Relaxed structures: C2/c Bi2Se3O10(100) on R-3m Ge4As2Te7(0001)

1 cell of Bi2Se3O10(100) on 4 of Ge4As2Te7(0001), with [010] along [10-10]; the film is strained by +3.2% and −3.3% in the plane and −0.4% along its normal. The learned potential PET-MAD placed the film on the substrate, for up to three pairs of terminations. DFT then relaxed up to 6 Å on each side of the interface, with the rest of the substrate held and the rest of the film rigid, and the same atoms of each slab alone.

The interface (8 As, 12 Bi, 16 Ge, 60 O, 18 Se and 28 Te atoms), relaxed in r2SCAN+rVV10:
142
Lattice="0 7.1746 0 -8.2846 0 0 0 0 60.48" pbc="T T F"
Te -8.283 0.001 7.532
Te -4.141 0.001 7.532
Te -6.212 3.588 7.532
Te -2.07 3.588 7.532
As -4.141 2.392 9.068
As 0.001 2.392 9.068
As -6.213 5.979 9.068
As -2.07 5.979 9.068
Te -6.209 1.198 10.904
Te -2.067 1.198 10.904
Te -8.28 4.785 10.904
Te -4.138 4.785 10.904
Ge -4.142 0 12.569
Ge 0 0 12.569
Ge -6.213 3.587 12.569
Ge -2.071 3.587 12.569
Te -4.142 2.392 14.364
Te 0 2.392 14.364
Te -6.213 5.979 14.364
Te -2.071 5.979 14.364
Ge -6.213 1.196 16.077
Ge -2.071 1.196 16.077
Ge -4.142 4.783 16.077
Ge 0 4.783 16.077
Te -4.142 0 17.837
Te 0 0 17.837
Te -6.213 3.587 17.837
Te -2.071 3.587 17.837
Ge -4.142 2.392 19.598
Ge 0 2.392 19.598
Ge -6.213 5.979 19.598
Ge -2.071 5.979 19.598
Te -6.213 1.196 21.311
Te -2.071 1.196 21.311
Te -4.142 4.783 21.311
Te 0 4.783 21.311
Ge -4.142 0 23.107
Ge 0 0 23.107
Ge -6.213 3.587 23.107
Ge -2.071 3.587 23.107
Te -8.274 2.382 24.803
Te -4.167 2.383 24.785
Te -6.209 5.96 24.818
Te -2.066 5.956 24.815
As -2.072 1.199 26.631
As -6.212 1.264 26.601
As -4.15 4.812 26.651
As -0.033 4.818 26.65
Te -0.074 0.035 28.12
Te -4.1 7.171 28.149
Te -6.201 3.559 28.165
Te -2.067 3.565 28.192
O -6.269 0.328 30.618
O -7.805 5.197 30.745
Se -6.502 6.02 31.224
O -5.093 5.118 31.307
O -2.912 4.078 32.474
Se -5.617 2.249 32.568
Se -1.362 3.464 32.634
O -6.656 6.244 32.933
O -7.242 1.915 32.982
O -4.61 1.108 33.352
Bi -4.45 5.385 33.536
Bi -0.224 0.155 33.615
O -0.593 4.596 33.679
O -1.586 2.182 33.825
O -5.428 3.454 33.845
O -2.351 7.014 35.082
Bi -3.605 1.77 35.334
O -7.478 0.639 35.428
O -3.161 4.507 35.359
O -6.453 5.37 35.418
Bi -7.887 3.679 35.541
O -4.875 7.163 35.932
O -0.78 5.371 36.329
Se -2.454 5.72 36.303
Se -6.461 6.783 36.388
O -5.595 2.512 36.745
O -1.463 2.692 36.77
O -2.904 0.858 37.878
O -7.11 4.218 37.878
Se -1.558 1.772 38.145
Se -5.707 3.404 38.136
O -0.151 0.964 38.404
O -4.356 4.313 38.403
O -5.802 2.487 39.513
O -1.672 2.664 39.536
Se -0.564 5.623 39.905
Se -4.701 6.76 39.924
O -2.224 5.258 39.974
O -6.379 7.029 40.032
Bi -7.64 1.573 40.784
Bi -3.502 3.598 40.797
O -3.897 0.76 40.889
O -8.075 4.46 40.899
O -4.702 5.483 41.139
O -0.602 6.891 41.117
O -1.516 1.874 42.398
O -5.713 3.273 42.376
O -6.503 0.824 42.631
O -2.333 4.301 42.619
Bi -2.76 0.019 42.734
Bi -6.902 5.161 42.718
O -4.024 1.74 43.486
Se -5.703 1.999 43.596
Se -1.558 3.142 43.615
O -8.183 3.506 43.552
O -0.446 6.099 43.987
O -4.599 6.279 44.012
O -1.961 0.631 45.12
O -6.04 4.445 45.12
Se -4.694 5.36 45.387
Se -0.558 6.992 45.378
O -7.492 0.725 45.645
O -3.287 4.551 45.646
O -0.654 6.074 46.755
O -4.808 6.252 46.778
Se -3.902 1.995 47.142
Se -7.922 3.073 47.23
O -1.316 3.406 47.227
O -5.493 1.604 47.582
Bi -2.517 5.104 47.985
O -2.911 0.942 48.095
O -3.899 3.385 48.152
O -7.206 4.273 48.178
Bi -6.785 7.006 48.182
O -8.023 1.756 48.424
O -4.933 5.297 49.705
O -0.521 6.6 49.681
O -1.534 4.186 49.845
Bi -1.874 1.483 49.902
Bi -5.911 3.38 50.037
O -5.758 0.502 50.148
O -3.135 6.886 50.548
O -3.702 2.532 50.677
Se -0.749 5.319 50.868
Se -4.752 6.536 50.95
O -7.485 4.702 51.052
O -5.327 3.607 52.27
Se -3.905 2.712 52.401
O -4.175 1.226 52.992
O -2.624 3.514 52.962

The strained slab of C2/c Bi2Se3O10(100) alone (12 Bi, 60 O and 18 Se atoms), relaxed in r2SCAN+rVV10:
90
Lattice="0 7.1746 0 -8.2846 0 0 0 0 35.84" pbc="T T F"
O -6.099 0.43 6.716
O -7.791 5.417 6.787
Se -6.455 6.144 7.305
O -5.106 5.154 7.441
O -2.869 4.2 8.612
Se -5.58 2.317 8.71
Se -1.329 3.568 8.796
O -6.64 6.355 9.026
O -7.207 1.983 9.118
O -4.571 1.176 9.495
Bi -4.453 5.46 9.66
Bi -0.188 0.222 9.752
O -0.551 4.698 9.842
O -1.561 2.289 9.984
O -5.384 3.514 9.994
O -2.329 7.092 11.231
Bi -3.58 1.848 11.476
O -3.148 4.588 11.495
O -7.466 0.706 11.575
O -6.447 5.445 11.554
Bi -7.881 3.752 11.714
O -4.862 0.063 12.065
Se -2.449 5.798 12.449
O -0.776 5.436 12.502
Se -6.442 6.854 12.53
O -5.577 2.579 12.903
O -1.445 2.758 12.929
O -2.885 0.924 14.036
O -7.091 4.285 14.036
Se -1.54 1.839 14.303
Se -5.688 3.471 14.294
O -0.133 1.03 14.562
O -4.338 4.379 14.562
O -5.784 2.554 15.671
O -1.653 2.731 15.695
O -2.206 5.325 16.132
Se -0.546 5.689 16.063
Se -4.683 6.827 16.082
O -6.361 7.096 16.19
Bi -7.622 1.64 16.942
O -3.879 0.826 17.047
Bi -3.484 3.664 16.955
O -8.056 4.526 17.057
O -4.683 5.55 17.297
O -0.583 6.958 17.276
O -5.694 3.34 18.535
O -1.498 1.94 18.557
O -6.484 0.89 18.79
O -2.314 4.367 18.777
Bi -2.742 0.086 18.892
Bi -6.884 5.228 18.876
O -4.005 1.807 19.645
O -8.164 3.573 19.711
Se -5.685 2.066 19.754
Se -1.54 3.209 19.773
O -0.428 6.166 20.145
O -4.581 6.346 20.171
O -1.943 0.698 21.278
O -6.021 4.512 21.278
Se -4.676 5.426 21.545
Se -0.54 7.058 21.536
O -7.473 0.792 21.803
O -3.269 4.617 21.804
O -0.635 6.141 22.913
O -4.789 6.318 22.937
Se -3.884 2.062 23.3
Se -7.904 3.14 23.388
O -1.298 3.472 23.385
O -5.475 1.671 23.74
Bi -2.499 5.17 24.144
O -2.893 1.008 24.253
O -3.881 3.451 24.311
O -7.188 4.339 24.336
Bi -6.767 7.072 24.34
O -8.005 1.823 24.582
O -0.502 6.667 25.839
O -4.915 5.364 25.864
O -1.515 4.253 26.003
Bi -1.855 1.55 26.061
Bi -5.893 3.446 26.195
O -5.74 0.569 26.307
O -3.116 6.952 26.706
O -3.684 2.599 26.835
Se -0.731 5.385 27.027
Se -4.734 6.603 27.108
O -7.466 4.768 27.21
O -5.309 3.673 28.428
Se -3.887 2.779 28.559
O -2.606 3.58 29.121
O -4.156 1.292 29.151
